Relaxed structures: Pm-3m ScAl3(100) on P4/mmm TiAlN2(110) [rock salt (100)]

1 cell of ScAl3(100) on 1 of TiAlN2(110), with [001] along [1-10]; the film is strained by +3.1% and +1.3% in the plane and −1.2% along its normal. The learned potential PET-MAD placed the film on the substrate, for up to three pairs of terminations. DFT then relaxed up to 6 Å on each side of the interface, with the rest of the substrate held and the rest of the film rigid, and the same atoms of each slab alone.

The interface (15 Al, 12 N, 3 Sc and 6 Ti atoms), relaxed in r2SCAN+rVV10:
36
Lattice="4.1343 0 0 0 4.2066 0 0 0 35.84" pbc="T T F"
N 2.066 2.101 6.789
Al 2.068 0.001 7.007
Ti 4.133 2.103 7.004
N 4.132 4.206 6.984
Al 0 0 8.996
N 2.066 0 9.014
Ti 2.065 2.101 9.012
N 4.132 2.102 8.968
N 4.133 0.001 11.044
Ti 4.133 2.102 11.033
Al 2.068 0.001 11.055
N 2.066 2.103 11.056
Al 0 0 13.113
N 2.066 0 13.106
Ti 2.067 2.103 13.148
N 4.133 2.103 13.103
Al 2.067 0 15.171
N 4.134 0 15.151
N 2.067 2.103 15.185
Ti 4.134 2.103 15.196
N 2.067 0 17.133
Al 0 0 17.23
Ti 2.067 2.103 17.247
N 0 2.103 17.282
Al 2.067 0.001 19.209
Al 0 2.106 19.254
Al 0 0.001 21.189
Sc 2.067 2.104 21.2
Al 2.067 0.001 23.256
Al 0 2.105 23.254
Al 0.001 0.003 25.277
Sc 2.067 2.104 25.267
Al 2.068 0.003 27.323
Al 0.002 2.109 27.322
Al 0.001 0.003 29.313
Sc 2.068 2.105 29.303

The strained slab of Pm-3m ScAl3(100) alone (9 Al and 3 Sc atoms), relaxed in r2SCAN+rVV10:
12
Lattice="4.1343 0 0 0 4.2066 0 0 0 24" pbc="T T F"
Al 2.073 0.002 6.917
Al 0.005 2.106 6.914
Al 0.005 0.002 8.91
Sc 2.072 2.105 8.972
Al 2.073 0.001 11.005
Al 0.005 2.105 11.004
Al 0.006 0.003 13.024
Sc 2.072 2.104 13.014
Al 2.073 0.003 15.07
Al 0.007 2.109 15.069
Al 0.006 0.003 17.06
Sc 2.072 2.105 17.05

The interface (15 Al, 12 N, 3 Sc and 6 Ti atoms), relaxed in r2SCAN+rVV10:
36
Lattice="4.1343 0 0 0 4.2066 0 0 0 35.84" pbc="T T F"
N 2.066 2.101 6.542
N 4.132 4.206 6.736
Al 2.068 0.001 6.759
Ti 4.133 2.103 6.756
Al 0 0 8.748
N 4.132 2.102 8.72
N 2.066 0 8.767
Ti 2.065 2.101 8.765
Al 2.068 0.001 10.808
N 4.133 0.001 10.797
N 2.066 2.103 10.809
Ti 4.133 2.102 10.786
N 2.066 0 12.843
Al 4.134 0 12.88
Ti 2.067 2.103 12.892
N 4.133 2.103 12.854
N 0 0 14.873
Al 2.067 0 14.922
N 2.067 2.103 14.925
Ti 0 2.103 14.98
N 2.067 0 16.825
Ti 2.067 2.103 16.984
Al 0 0 17.11
N 0 2.103 17.065
Al 2.068 0 19.147
Sc 0.001 2.103 19.323
Al 0.001 0 21.326
Al 2.068 2.103 21.33
Al 2.068 0 23.328
Sc 0.001 2.103 23.346
Al 2.07 2.104 25.382
Al 4.133 4.205 25.385
Al 2.068 0.001 27.447
Sc 4.133 2.102 27.383
Al 2.066 2.106 29.445
Al 0.003 4.203 29.439

The strained slab of Pm-3m ScAl3(100) alone (9 Al and 3 Sc atoms), relaxed in r2SCAN+rVV10:
12
Lattice="4.1343 0 0 0 4.2066 0 0 0 24" pbc="T T F"
Sc 0.007 2.103 6.932
Al 2.074 4.206 7.032
Al 2.075 2.103 8.946
Al 0.007 4.206 8.945
Al 2.075 0 10.978
Sc 0.008 2.102 10.972
Al 2.076 2.104 12.997
Al 0.005 4.205 12.999
Sc 0.005 2.101 14.998
Al 2.074 0 15.061
Al 2.073 2.106 17.059
Al 0.009 4.202 17.053
